Relaxed point defects in LiNbO2 (P63/mmc)

Each is one defect in a periodic cell, named by the atoms that it adds and removes. Nearby atoms may have rearranged, and its site needn't be the most stable one. Unless it was free, the lattice is the bulk crystal's, which may come from another functional.

One interstitial Cl atom (ClLi24Nb24O48, charge -1), loosely relaxed in r2SCAN:
97
Lattice="8.7097 5.0285 0 0 10.0571 0 0 0 10.4361" pbc="T T T"
Li 2.914 4.981 0.025
Li 5.767 10.089 0.025
Li 4.582 12.701 0.01
Li 5.821 5.066 0.069
Li 1.399 7.442 0.056
Li 4.381 7.469 0.053
Li 7.143 7.55 0.054
Li 8.654 10.122 0.054
Li 7.296 12.568 0.069
Cl 2.665 1.548 0.339
O 5.828 3.366 1.341
O 1.467 5.865 1.301
O 4.38 5.897 1.331
O 7.154 5.892 1.321
O 2.912 8.362 1.297
O 5.812 8.396 1.301
O 8.698 8.4 1.296
O 0.893 10.569 1.308
O 7.293 10.904 1.332
O 8.675 13.306 1.324
O 3.03 3.616 1.454
O 4.639 10.874 1.451
Nb 8.684 6.675 2.643
Nb 1.413 9.209 2.646
Nb 3.033 11.806 2.644
Nb 1.48 4.215 2.667
Nb 7.266 4.199 2.678
Nb 4.408 4.258 2.739
Nb 0.029 6.69 2.679
Nb 2.916 6.723 2.662
Nb 5.812 6.731 2.678
Nb 4.389 9.233 2.667
Nb 7.285 9.218 2.662
Nb 5.885 11.743 2.738
O 1.488 0.86 3.931
O 0.018 3.361 3.986
O 2.912 3.409 4.036
O 1.473 5.88 4.018
O 4.372 5.926 4.043
O 7.258 5.887 4.023
O 0.013 8.369 4.024
O 2.92 8.392 3.987
O 5.829 8.391 4.016
O 4.407 10.873 4.038
O 7.315 10.88 4.043
O 5.855 3.38 4.06
Li 1.467 2.512 5.138
Li 2.909 10.071 5.139
Li 4.371 2.523 5.195
Li 0.018 5.032 5.22
Li 8.69 5.017 5.194
Li 2.904 5.081 5.216
Li 5.831 5.054 5.247
Li 7.274 7.546 5.21
Li 1.461 7.553 5.211
Li 4.368 7.557 5.221
Li 5.852 10.031 5.215
Li 7.292 12.577 5.246
O 2.906 1.678 6.284
O 1.427 4.243 6.428
O 4.384 4.239 6.437
O 8.662 6.7 6.417
O 1.424 9.179 6.418
O 4.387 9.17 6.427
O 5.863 11.733 6.436
O 0 6.701 6.487
O 2.905 6.704 6.476
O 5.806 6.706 6.488
O 7.257 9.22 6.473
O 7.254 14.243 6.48
Nb 1.439 0.831 7.664
Nb 2.903 3.379 7.667
Nb 4.376 10.879 7.665
Nb 5.805 3.354 7.798
Nb 1.449 5.878 7.82
Nb 4.354 5.874 7.825
Nb 7.246 5.863 7.811
Nb 2.901 8.379 7.771
Nb 5.812 8.378 7.819
Nb 8.705 8.382 7.77
Nb 7.265 10.89 7.825
Nb 8.702 13.398 7.812
O 2.928 11.746 8.674
O 0.014 1.67 9.086
O 1.467 4.166 9.11
O 4.33 4.161 9.128
O 1.454 9.233 9.087
O 4.341 9.244 9.112
O 5.768 11.725 9.127
O 2.902 6.72 9.166
O 5.806 6.706 9.19
O 7.271 9.208 9.166
O 8.708 11.73 9.191
O 7.251 14.241 9.168
Li 0.984 2.739 10.315
Li 8.625 4.983 10.349
Li 2.861 9.551 10.319

One interstitial Cl atom (ClLi24Nb24O48, charge +1), loosely relaxed in r2SCAN:
97
Lattice="8.7097 5.0285 0 0 10.0571 0 0 0 10.4361" pbc="T T T"
Li 1.456 2.546 0.029
Li 4.352 2.52 0.036
Li 0.016 5.082 0.03
Li 2.905 5.06 0.029
Li 5.838 5.07 0.033
Li 8.68 5.071 0.034
Li 1.457 7.548 0.036
Li 4.352 7.577 0.029
Li 7.259 7.594 0.043
Li 2.905 10.087 0.028
Li 5.793 10.109 0.03
O 1.458 0.89 1.245
O 2.899 3.398 1.245
O 4.346 5.917 1.244
O 7.257 5.918 1.24
O 2.906 8.426 1.245
O 5.805 8.437 1.248
O 0 3.408 1.25
O 5.809 3.396 1.253
O 1.445 5.912 1.252
O 4.358 10.941 1.251
O 7.257 10.943 1.262
O 8.705 13.454 1.252
Nb 0.002 1.733 2.576
Nb 2.913 1.727 2.585
Nb 1.454 4.237 2.592
Nb 4.348 4.237 2.58
Nb 7.26 4.246 2.599
Nb 0.001 6.753 2.599
Nb 2.897 6.753 2.585
Nb 5.803 6.762 2.573
Nb 1.457 9.266 2.578
Nb 4.357 9.267 2.591
Nb 7.257 9.267 2.601
Nb 5.806 11.78 2.599
O 1.486 0.907 3.922
O 0.006 3.395 3.945
O 2.904 3.402 3.942
O 5.773 3.4 3.921
O 1.461 5.904 3.935
O 4.319 5.935 3.923
O 7.253 5.975 3.863
O 0.036 8.43 3.921
O 2.902 8.431 3.939
O 5.799 8.422 3.944
O 4.345 10.933 3.934
O 7.257 10.928 3.955
Li 5.425 5.161 5.121
Li 0.41 10.129 5.105
Li 4.334 2.502 5.174
Li 1.467 2.575 5.201
Li 0.068 5.025 5.186
Li 2.818 5.064 5.198
Li 1.484 7.512 5.176
Li 4.333 7.618 5.197
Li 7.266 7.552 5.188
Li 3.005 10.103 5.201
Li 5.748 10.053 5.184
Li 7.251 12.296 5.284
Cl 7.266 4.461 5.997
O 0.237 6.599 6.418
O 5.578 11.629 6.42
O 0.019 1.732 6.539
O 2.87 1.69 6.52
O 1.462 4.188 6.521
O 4.292 4.227 6.504
O 2.943 6.718 6.521
O 5.794 6.76 6.538
O 4.353 9.215 6.516
O 7.262 9.187 6.505
O 1.528 9.257 6.502
O 7.263 12.616 7.452
Nb 1.483 5.867 7.847
Nb 0.183 8.443 7.849
Nb 7.26 10.766 7.826
Nb 4.328 10.895 7.847
Nb 1.467 0.873 7.865
Nb 0.009 3.353 7.866
Nb 2.868 3.372 7.861
Nb 5.636 3.414 7.852
Nb 4.344 5.899 7.865
Nb 7.261 5.938 7.892
Nb 2.946 8.4 7.86
Nb 5.8 8.384 7.865
O 0.015 1.699 9.213
O 2.901 1.696 9.194
O 1.448 4.21 9.192
O 4.302 4.223 9.218
O 7.262 4.263 9.183
O 0.059 6.692 9.179
O 2.912 6.723 9.193
O 5.8 6.728 9.21
O 4.367 9.238 9.195
O 7.262 9.199 9.21
O 1.514 9.253 9.217
O 5.754 11.721 9.178
Li 7.261 12.617 10.421

One interstitial Cl atom (ClLi24Nb24O48, atomic moments summing to 0.9 μB), loosely relaxed in r2SCAN:
97
Lattice="8.7097 5.0285 0 0 10.0571 0 0 0 10.4361" pbc="T T T"
Li 1.446 2.549 0.016
Li 4.326 2.538 0.026
Li 2.879 5.078 0.031
Li 5.818 5.084 0.03
Li 8.68 5.061 0.004
Li 1.453 7.564 0.012
Li 4.351 7.575 0.014
Li 7.256 7.583 0.011
Li 2.899 10.088 0.016
Li 5.803 10.094 0.009
Li 8.703 10.103 0.005
O 1.468 0.892 1.241
O 0.006 3.412 1.246
O 7.261 5.919 1.232
O 0.003 8.422 1.244
O 2.912 8.424 1.245
O 5.809 8.44 1.244
O 2.906 3.401 1.255
O 5.815 3.397 1.252
O 1.451 5.912 1.251
O 4.349 5.92 1.252
O 4.365 10.944 1.25
O 7.265 10.939 1.26
Nb 0.008 1.735 2.564
Nb 2.921 1.731 2.583
Nb 1.462 4.237 2.594
Nb 4.36 4.237 2.588
Nb 7.269 4.247 2.59
Nb 0.009 6.749 2.592
Nb 2.907 6.75 2.591
Nb 5.807 6.765 2.565
Nb 1.464 9.267 2.568
Nb 4.363 9.267 2.589
Nb 7.264 9.266 2.599
Nb 5.815 11.781 2.597
O 7.246 5.997 3.823
O 1.501 0.916 3.902
O 0.011 3.392 3.938
O 2.912 3.4 3.946
O 5.791 3.395 3.925
O 1.468 5.903 3.934
O 4.343 5.927 3.932
O 0.057 8.415 3.89
O 2.907 8.433 3.938
O 5.805 8.421 3.938
O 4.352 10.934 3.93
O 7.264 10.933 3.953
Li 1.471 2.6 5.221
Li 0.043 5.033 5.195
Li 2.825 5.053 5.233
Li 5.45 5.111 5.199
Li 1.487 7.501 5.186
Li 7.268 7.505 5.204
Li 4.35 7.584 5.222
Li 5.769 10.035 5.198
Li 3.068 10.083 5.228
Li 0.583 10.155 5.162
Li 4.338 12.559 5.223
Li 7.204 12.372 5.277
Cl 7.457 4.541 5.909
O 0.231 6.595 6.405
O 5.547 11.568 6.418
O 2.854 1.683 6.532
O 0.039 1.765 6.538
O 1.451 4.191 6.514
O 4.291 4.21 6.525
O 2.933 6.707 6.521
O 5.776 6.747 6.523
O 1.559 9.25 6.513
O 4.336 9.192 6.517
O 7.248 9.195 6.496
O 7.214 12.672 7.315
Nb 1.465 5.869 7.845
Nb 0.144 8.438 7.81
Nb 7.229 10.808 7.794
Nb 1.454 0.871 7.879
Nb 2.845 3.374 7.88
Nb 4.326 5.885 7.888
Nb 7.252 5.922 7.866
Nb 2.933 8.387 7.872
Nb 5.79 8.38 7.86
Nb 8.702 8.392 7.866
Nb 4.315 10.886 7.862
Nb 5.595 3.423 7.975
O 0.002 1.7 9.218
O 2.882 1.688 9.219
O 1.409 4.219 9.206
O 7.26 4.245 9.193
O 0.009 6.713 9.15
O 2.882 6.73 9.209
O 5.79 6.726 9.216
O 1.491 9.249 9.217
O 4.357 9.22 9.21
O 7.251 9.209 9.193
O 5.792 11.668 9.192
O 4.218 4.27 9.297
Li 7.268 12.605 10.41

One interstitial Cl atom (ClLi24Nb24O48, charge +1), loosely relaxed in HSE06:
97
Lattice="8.7097 5.0285 0 0 10.0571 0 0 0 10.4361" pbc="T T T"
Li 1.457 2.548 0.034
Li 4.352 2.519 0.038
Li 0.018 5.082 0.033
Li 2.905 5.061 0.033
Li 5.838 5.07 0.035
Li 8.68 5.071 0.035
Li 1.457 7.548 0.037
Li 4.352 7.578 0.034
Li 7.259 7.595 0.046
Li 2.905 10.089 0.032
Li 5.792 10.108 0.034
O 1.458 0.889 1.261
O 0.001 3.408 1.265
O 2.901 3.398 1.263
O 5.809 3.396 1.268
O 1.448 5.911 1.269
O 4.348 5.917 1.26
O 7.259 5.919 1.259
O 2.905 8.426 1.26
O 5.806 8.437 1.266
O 4.358 10.94 1.269
O 7.258 10.941 1.276
O 8.707 13.455 1.268
Nb 0.006 1.735 2.577
Nb 2.91 1.726 2.585
Nb 1.452 4.234 2.592
Nb 4.353 4.236 2.58
Nb 7.257 4.241 2.598
Nb 0 6.753 2.596
Nb 2.899 6.756 2.585
Nb 5.803 6.761 2.575
Nb 1.461 9.265 2.578
Nb 4.353 9.263 2.591
Nb 7.261 9.266 2.6
Nb 5.81 11.783 2.595
O 1.483 0.903 3.906
O 0.006 3.395 3.929
O 2.905 3.4 3.924
O 5.779 3.4 3.903
O 1.46 5.905 3.916
O 4.323 5.932 3.906
O 7.256 5.964 3.853
O 0.031 8.432 3.902
O 2.901 8.428 3.924
O 5.8 8.423 3.925
O 4.347 10.934 3.915
O 7.257 10.928 3.932
Li 5.42 5.163 5.118
Li 0.413 10.137 5.105
Li 1.469 2.578 5.199
Li 0.065 5.029 5.185
Li 2.814 5.062 5.194
Li 1.478 7.509 5.173
Li 7.265 7.545 5.183
Li 4.333 7.619 5.196
Li 3.007 10.101 5.197
Li 5.749 10.056 5.182
Li 4.338 12.553 5.172
Li 7.252 12.288 5.273
Cl 7.265 4.457 6.019
O 0.226 6.605 6.431
O 5.588 11.634 6.434
O 2.874 1.69 6.537
O 1.459 4.19 6.541
O 4.286 4.232 6.52
O 2.938 6.718 6.537
O 4.354 9.218 6.535
O 7.26 9.182 6.523
O 1.532 9.262 6.519
O 0.016 1.728 6.555
O 5.797 6.755 6.554
O 7.263 12.619 7.475
Nb 5.632 3.408 7.847
Nb 1.484 5.87 7.848
Nb 0.183 8.44 7.844
Nb 7.26 10.77 7.823
Nb 4.327 10.898 7.848
Nb 1.467 0.876 7.866
Nb 0.007 3.351 7.866
Nb 2.871 3.37 7.861
Nb 4.343 5.902 7.866
Nb 7.26 5.952 7.896
Nb 2.945 8.397 7.861
Nb 5.801 8.38 7.865
O 0.017 1.702 9.197
O 2.901 1.697 9.178
O 1.448 4.211 9.174
O 4.299 4.226 9.199
O 7.262 4.278 9.17
O 0.068 6.687 9.168
O 2.911 6.724 9.178
O 5.796 6.731 9.194
O 4.366 9.238 9.177
O 7.26 9.196 9.191
O 1.517 9.256 9.198
O 5.745 11.714 9.167
Li 7.262 12.621 10.416

One interstitial Cl atom (ClLi24Nb24O48, charge -1), loosely relaxed in HSE06:
97
Lattice="8.7097 5.0285 0 0 10.0571 0 0 0 10.4361" pbc="T T T"
Li 2.913 4.973 0.028
Li 5.761 10.093 0.027
Li 4.577 12.699 0.009
Li 5.825 5.063 0.073
Li 1.398 7.44 0.059
Li 4.382 7.464 0.055
Li 7.14 7.549 0.057
Li 8.651 10.124 0.055
Li 7.296 12.573 0.073
Cl 2.659 1.544 0.347
O 1.465 5.866 1.322
O 7.156 5.889 1.346
O 2.91 8.364 1.31
O 5.812 8.396 1.32
O 8.696 8.399 1.31
O 0.889 10.567 1.308
O 8.676 13.31 1.346
O 5.824 3.364 1.359
O 4.38 5.895 1.352
O 7.291 10.904 1.352
O 3.03 3.602 1.467
O 4.63 10.881 1.467
Nb 3.033 1.753 2.638
Nb 8.689 6.678 2.637
Nb 1.416 9.21 2.639
Nb 1.48 4.208 2.666
Nb 4.407 4.257 2.739
Nb 0.022 6.691 2.684
Nb 2.917 6.727 2.663
Nb 5.807 6.736 2.683
Nb 4.386 9.229 2.666
Nb 7.281 9.219 2.663
Nb 5.893 11.745 2.739
Nb 7.264 14.247 2.681
O 1.491 0.861 3.908
O 0.018 3.357 3.969
O 2.914 3.408 4.02
O 5.852 3.379 4.046
O 1.474 5.878 4.002
O 4.369 5.927 4.03
O 7.258 5.886 4.007
O 0.014 8.371 4.01
O 2.915 8.395 3.97
O 5.827 8.395 4.003
O 4.407 10.875 4.021
O 7.316 10.876 4.031
Li 1.47 2.51 5.136
Li 2.91 10.075 5.136
Li 4.371 2.523 5.195
Li 0.02 5.029 5.22
Li 8.694 5.019 5.193
Li 2.904 5.079 5.216
Li 5.83 5.055 5.246
Li 7.273 7.546 5.209
Li 1.461 7.553 5.21
Li 4.367 7.56 5.22
Li 5.85 10.032 5.215
Li 7.293 12.577 5.246
O 2.908 1.678 6.302
O 1.429 4.241 6.444
O 8.663 6.701 6.43
O 1.426 9.179 6.433
O 4.386 9.173 6.444
O 4.386 4.24 6.455
O 7.255 4.188 6.497
O 0.002 6.7 6.504
O 2.906 6.701 6.49
O 5.806 6.705 6.503
O 7.256 9.221 6.49
O 5.865 11.735 6.452
Nb 1.439 0.835 7.666
Nb 2.905 3.374 7.672
Nb 4.377 10.889 7.67
Nb 1.451 5.876 7.819
Nb 4.356 5.878 7.824
Nb 7.251 5.868 7.809
Nb 2.903 8.374 7.769
Nb 5.811 8.373 7.818
Nb 8.708 8.378 7.768
Nb 7.262 10.896 7.823
Nb 5.804 13.405 7.796
Nb 8.703 13.401 7.809
O 2.924 11.743 8.684
O 0.018 1.673 9.066
O 1.467 4.164 9.089
O 4.331 4.162 9.106
O 7.252 4.186 9.146
O 2.904 6.717 9.149
O 1.459 9.235 9.065
O 4.34 9.246 9.09
O 7.27 9.211 9.146
O 5.77 11.725 9.107
O 0.001 6.703 9.173
O 5.809 6.705 9.173
Li 0.985 2.741 10.316
Li 8.633 4.988 10.341
Li 2.864 9.55 10.318

One interstitial Cl atom (ClLi24Nb24O48, atomic moments summing to 0.9 μB), loosely relaxed in HSE06:
97
Lattice="8.7097 5.0285 0 0 10.0571 0 0 0 10.4361" pbc="T T T"
Li 1.445 2.549 0.02
Li 4.328 2.539 0.025
Li 2.88 5.08 0.032
Li 5.819 5.088 0.033
Li 8.675 5.061 0.002
Li 1.452 7.563 0.011
Li 4.351 7.576 0.017
Li 7.256 7.584 0.013
Li 2.899 10.089 0.018
Li 5.801 10.095 0.01
Li 8.705 10.104 0.005
O 7.26 5.92 1.249
O 1.465 0.891 1.256
O 0.006 3.412 1.262
O 2.906 3.401 1.273
O 5.813 3.397 1.268
O 1.455 5.91 1.266
O 4.35 5.919 1.27
O 0.005 8.422 1.259
O 2.913 8.422 1.259
O 5.809 8.44 1.261
O 4.365 10.943 1.268
O 7.266 10.939 1.274
Nb 0.009 1.737 2.566
Nb 2.92 1.729 2.582
Nb 1.458 4.235 2.594
Nb 4.363 4.236 2.589
Nb 7.266 4.244 2.591
Nb 0.009 6.75 2.589
Nb 2.906 6.754 2.591
Nb 5.806 6.764 2.569
Nb 1.468 9.264 2.567
Nb 4.358 9.264 2.588
Nb 7.266 9.265 2.597
Nb 5.816 11.782 2.594
O 7.25 5.983 3.82
O 1.497 0.913 3.884
O 0.01 3.394 3.923
O 2.911 3.399 3.928
O 5.793 3.395 3.906
O 1.465 5.905 3.916
O 4.346 5.923 3.919
O 0.049 8.42 3.872
O 2.905 8.432 3.923
O 5.805 8.424 3.921
O 4.353 10.933 3.91
O 7.264 10.935 3.929
Li 1.471 2.602 5.222
Li 0.043 5.038 5.195
Li 2.825 5.052 5.231
Li 5.448 5.106 5.2
Li 1.481 7.498 5.183
Li 7.27 7.505 5.2
Li 4.35 7.584 5.223
Li 5.77 10.034 5.196
Li 3.076 10.084 5.225
Li 0.59 10.162 5.159
Li 4.345 12.554 5.227
Li 7.191 12.358 5.279
Cl 7.475 4.537 5.922
O 0.225 6.602 6.412
O 5.56 11.554 6.424
O 2.86 1.686 6.549
O 1.45 4.194 6.534
O 2.929 6.708 6.539
O 5.779 6.744 6.539
O 4.336 9.194 6.536
O 7.247 9.185 6.514
O 1.561 9.261 6.527
O 0.034 1.758 6.556
O 4.285 4.213 6.552
O 7.21 12.675 7.327
Nb 1.458 5.873 7.845
Nb 0.143 8.437 7.803
Nb 7.234 10.811 7.788
Nb 1.461 0.877 7.88
Nb 2.846 3.37 7.885
Nb 4.334 5.891 7.887
Nb 7.246 5.929 7.868
Nb 2.931 8.39 7.87
Nb 5.79 8.372 7.861
Nb 8.701 8.393 7.866
Nb 4.311 10.887 7.862
Nb 5.593 3.421 7.979
O 0.016 6.71 9.135
O 0.001 1.701 9.201
O 2.882 1.687 9.208
O 1.408 4.222 9.19
O 7.26 4.256 9.18
O 2.881 6.732 9.19
O 5.79 6.729 9.2
O 4.357 9.221 9.193
O 7.249 9.208 9.174
O 1.492 9.251 9.196
O 5.79 11.653 9.177
O 4.21 4.286 9.281
Li 7.27 12.606 10.406

One interstitial N atom (Li24NNb24O48, charge -3), loosely relaxed in r2SCAN:
97
Lattice="8.7097 5.0285 0 0 10.0571 0 0 0 10.4361" pbc="T T T"
Li 8.644 4.994 0.013
Li 2.907 5.098 0.01
Li 2.887 9.917 0.007
Li 5.864 10.02 0.005
Li 4.454 12.611 0.007
Li 0.006 5.049 0.073
Li 5.786 5.034 0.076
Li 1.428 7.544 0.078
Li 7.244 7.524 0.074
Li 4.37 7.551 0.072
Li 7.252 12.552 0.075
N 2.856 1.679 0.535
O 5.811 3.358 1.278
O 2.906 3.802 1.337
O 1.421 5.921 1.299
O 4.376 5.928 1.294
O 7.191 5.86 1.299
O 5.839 8.333 1.292
O 2.896 8.368 1.28
O 8.692 8.387 1.281
O 1.053 10.657 1.348
O 4.733 10.68 1.32
O 7.315 10.886 1.293
O 8.664 13.354 1.298
Nb 2.89 1.677 2.269
Nb 1.451 4.23 2.66
Nb 4.351 4.237 2.661
Nb 7.233 4.18 2.66
Nb 2.899 6.725 2.658
Nb 5.803 6.704 2.668
Nb 8.668 6.68 2.663
Nb 1.405 9.192 2.666
Nb 4.389 9.205 2.654
Nb 7.272 9.207 2.656
Nb 5.835 11.708 2.656
Nb 8.705 11.73 2.67
O 1.378 0.796 3.998
O 2.9 3.433 3.997
O 5.803 3.35 4.007
O 1.443 5.896 4.031
O 4.355 5.903 4.033
O 7.222 5.855 4.034
O 2.902 8.378 4.007
O 5.828 8.363 4.03
O 8.702 8.383 4.008
O 4.42 10.854 3.996
O 7.283 10.878 4.032
O 8.675 13.384 4.036
Li 1.519 2.474 5.062
Li 2.904 10.136 5.058
Li 4.284 12.53 5.055
Li 0.011 5.016 5.207
Li 2.901 5.04 5.179
Li 5.795 5.022 5.209
Li 8.698 5.023 5.184
Li 7.271 7.538 5.208
Li 1.451 7.554 5.209
Li 4.353 7.56 5.205
Li 5.815 10.05 5.173
Li 7.244 12.562 5.207
O 2.909 11.733 6.34
O 1.439 4.227 6.457
O 4.38 4.228 6.456
O 0.007 6.704 6.495
O 2.908 6.711 6.489
O 5.813 6.705 6.495
O 8.677 6.701 6.458
O 1.434 9.184 6.458
O 4.382 9.181 6.454
O 7.269 9.216 6.487
O 5.855 11.731 6.455
O 7.26 14.244 6.49
Nb 2.913 3.362 7.716
Nb 1.452 10.889 7.72
Nb 4.369 10.888 7.711
Nb 0.005 3.351 7.803
Nb 1.456 5.876 7.828
Nb 4.358 5.873 7.827
Nb 7.256 5.863 7.829
Nb 2.907 8.385 7.804
Nb 5.817 8.38 7.826
Nb 7.269 10.891 7.826
Nb 5.808 13.408 7.803
Nb 8.708 13.404 7.829
O 2.923 11.734 8.805
O 0.029 1.673 9.132
O 1.472 4.173 9.13
O 4.347 4.173 9.131
O 1.465 9.238 9.133
O 4.354 9.239 9.128
O 5.791 11.727 9.127
O 0.006 6.702 9.187
O 2.91 6.715 9.172
O 5.813 6.706 9.185
O 7.273 9.214 9.172
O 7.255 14.241 9.173
Li 1.307 2.61 10.433

One interstitial N atom (Li24NNb24O48, charge -1), loosely relaxed in r2SCAN:
97
Lattice="8.7097 5.0285 0 0 10.0571 0 0 0 10.4361" pbc="T T T"
Li 4.283 2.475 0.034
Li 2.901 5.043 0.022
Li 5.784 5.01 0.025
Li 4.37 7.521 0.021
Li 7.292 7.512 0.037
Li 1.442 7.59 0.035
Li 5.82 10.048 0.021
Li 8.698 10.081 0.02
Li 7.232 12.563 0.024
O 1.463 10.896 0.271
O 2.889 3.333 1.321
O 5.803 3.352 1.287
O 1.444 5.863 1.286
O 4.347 5.866 1.273
O 7.27 5.87 1.32
O 0.008 8.393 1.32
O 2.883 8.393 1.319
O 5.795 8.382 1.289
O 8.707 8.359 1.32
O 4.331 10.897 1.32
O 7.253 10.893 1.271
N 1.442 0.837 1.617
Nb 4.355 4.193 2.636
Nb 2.897 6.702 2.637
Nb 5.794 6.703 2.636
Nb 7.251 9.223 2.637
Nb 5.81 11.732 2.637
Nb 8.701 11.725 2.636
Nb 1.441 4.19 2.66
Nb 7.253 4.187 2.657
Nb 1.449 9.191 2.75
Nb 4.342 9.217 2.661
Nb 2.926 11.744 2.748
Nb 8.682 6.713 2.753
O 5.797 3.348 3.985
O 2.912 3.405 4.025
O 7.195 5.85 4.026
O 1.445 5.87 3.985
O 4.346 5.865 3.977
O 2.936 8.338 4.028
O 5.804 8.378 3.984
O 8.687 8.434 4.026
O 4.406 10.879 4.028
O 7.252 10.894 3.978
O 8.665 13.367 4.025
O 1.446 0.836 4.096
Li 4.367 2.523 5.234
Li 2.9 5.033 5.228
Li 5.792 5.023 5.227
Li 1.446 7.518 5.236
Li 4.354 7.535 5.229
Li 7.231 7.551 5.235
Li 5.809 10.052 5.229
Li 8.701 10.061 5.229
Li 7.247 12.563 5.228
Li 1.443 2.52 5.254
Li 8.696 5.021 5.253
Li 2.904 10.049 5.255
O 2.902 1.675 6.467
O 1.444 4.2 6.482
O 4.357 4.197 6.484
O 7.238 4.179 6.483
O 2.899 6.688 6.483
O 5.787 6.703 6.482
O 8.694 6.704 6.47
O 1.445 9.207 6.472
O 4.36 9.208 6.484
O 7.242 9.222 6.485
O 5.812 11.731 6.481
O 8.699 11.715 6.484
Nb 1.442 0.838 7.819
Nb 2.903 3.351 7.805
Nb 1.446 5.862 7.833
Nb 4.347 5.869 7.834
Nb 7.237 5.868 7.807
Nb 2.899 8.361 7.807
Nb 5.796 8.371 7.833
Nb 8.696 8.383 7.808
Nb 4.356 10.901 7.805
Nb 7.246 10.892 7.835
Nb 5.795 13.4 7.833
Nb 8.697 13.394 7.807
O 2.967 1.713 9.074
O 8.632 6.739 9.08
O 1.443 9.135 9.076
O 1.446 4.184 9.169
O 4.342 4.187 9.175
O 7.25 4.186 9.169
O 2.898 6.703 9.178
O 5.801 6.696 9.179
O 4.347 9.217 9.167
O 7.255 9.212 9.175
O 5.796 11.723 9.177
O 8.701 11.729 9.176
Li 1.434 2.655 10.426
Li 8.593 4.962 10.411
Li 3.023 9.969 10.426

One interstitial N atom (Li24NNb24O48, charge +1), loosely relaxed in r2SCAN:
97
Lattice="8.7097 5.0285 0 0 10.0571 0 0 0 10.4361" pbc="T T T"
Li 1.453 2.509 0.017
Li 4.349 2.518 0.029
Li 2.895 5.03 0.03
Li 5.783 5.027 0.045
Li 1.445 7.552 0.026
Li 4.338 7.558 0.024
Li 7.238 7.562 0.038
Li 0.009 10.06 0.014
Li 2.894 10.066 0.01
Li 5.794 10.061 0.025
Li 8.703 10.07 0.042
Li 7.255 12.576 0.026
O 7.259 5.867 1.249
O -0.001 3.347 1.254
O 2.908 3.351 1.258
O 1.451 5.865 1.258
O 4.352 5.865 1.261
O 0.003 8.374 1.256
O 2.904 8.38 1.258
O 5.803 8.382 1.264
O 1.453 10.893 1.253
O 4.357 10.891 1.259
O 7.258 10.892 1.261
O 5.806 13.407 1.258
Nb 0.003 1.672 2.6
Nb 1.456 4.189 2.595
Nb 4.361 4.19 2.603
Nb 0.002 6.695 2.602
Nb 2.906 6.7 2.605
Nb 5.806 6.701 2.599
Nb 1.458 9.212 2.594
Nb 4.359 9.216 2.607
Nb 7.26 9.215 2.603
Nb 2.913 11.729 2.594
Nb 5.809 11.729 2.605
Nb 7.258 14.242 2.593
O 0.002 3.356 3.931
O 2.926 3.36 3.941
O 7.246 5.858 3.924
O 0.001 8.35 3.934
O 2.904 8.377 3.948
O 1.465 10.888 3.937
O 5.811 13.407 3.949
O 1.454 5.86 3.95
O 4.358 5.865 3.952
O 5.807 8.375 3.957
O 4.356 10.894 3.95
O 7.259 10.889 3.953
Li 1.645 2.562 5.036
Li 0.047 9.837 5.051
Li 0.008 5.022 5.208
Li 5.82 5.016 5.217
Li 2.919 5.06 5.221
Li 1.479 7.511 5.207
Li 4.339 7.546 5.214
Li 7.181 7.541 5.157
Li 2.918 10.039 5.196
Li 5.799 10.058 5.212
Li 7.228 12.538 5.213
Li 4.395 12.569 5.212
O 0.424 2.19 6.326
N 8.444 6.053 6.396
O 4.335 4.197 6.521
O 1.472 4.288 6.542
O 2.894 6.717 6.516
O 5.742 6.707 6.53
O 1.504 9.16 6.478
O 4.354 9.223 6.501
O 7.253 9.25 6.52
O 2.968 11.728 6.492
O 5.793 11.736 6.518
O 8.699 11.742 6.516
O 7.175 14.158 6.541
Nb 1.477 0.869 7.766
Nb 2.908 3.37 7.847
Nb 2.893 8.394 7.84
Nb 5.782 8.403 7.847
Nb 4.354 10.896 7.846
Nb 8.695 13.392 7.819
Nb 5.778 3.347 7.87
Nb 1.447 5.897 7.865
Nb 4.31 5.877 7.864
Nb 7.133 5.866 7.889
Nb 8.693 8.485 7.872
Nb 7.236 10.913 7.857
O 0.019 1.664 9.106
O 1.413 9.254 9.13
O 2.884 1.692 9.162
O 1.454 4.206 9.202
O 4.331 4.192 9.2
O 2.881 6.735 9.196
O 5.75 6.743 9.208
O 4.333 9.234 9.183
O 7.232 9.242 9.2
O 5.786 11.735 9.196
O 8.7 11.766 9.179
O 7.275 14.232 9.184
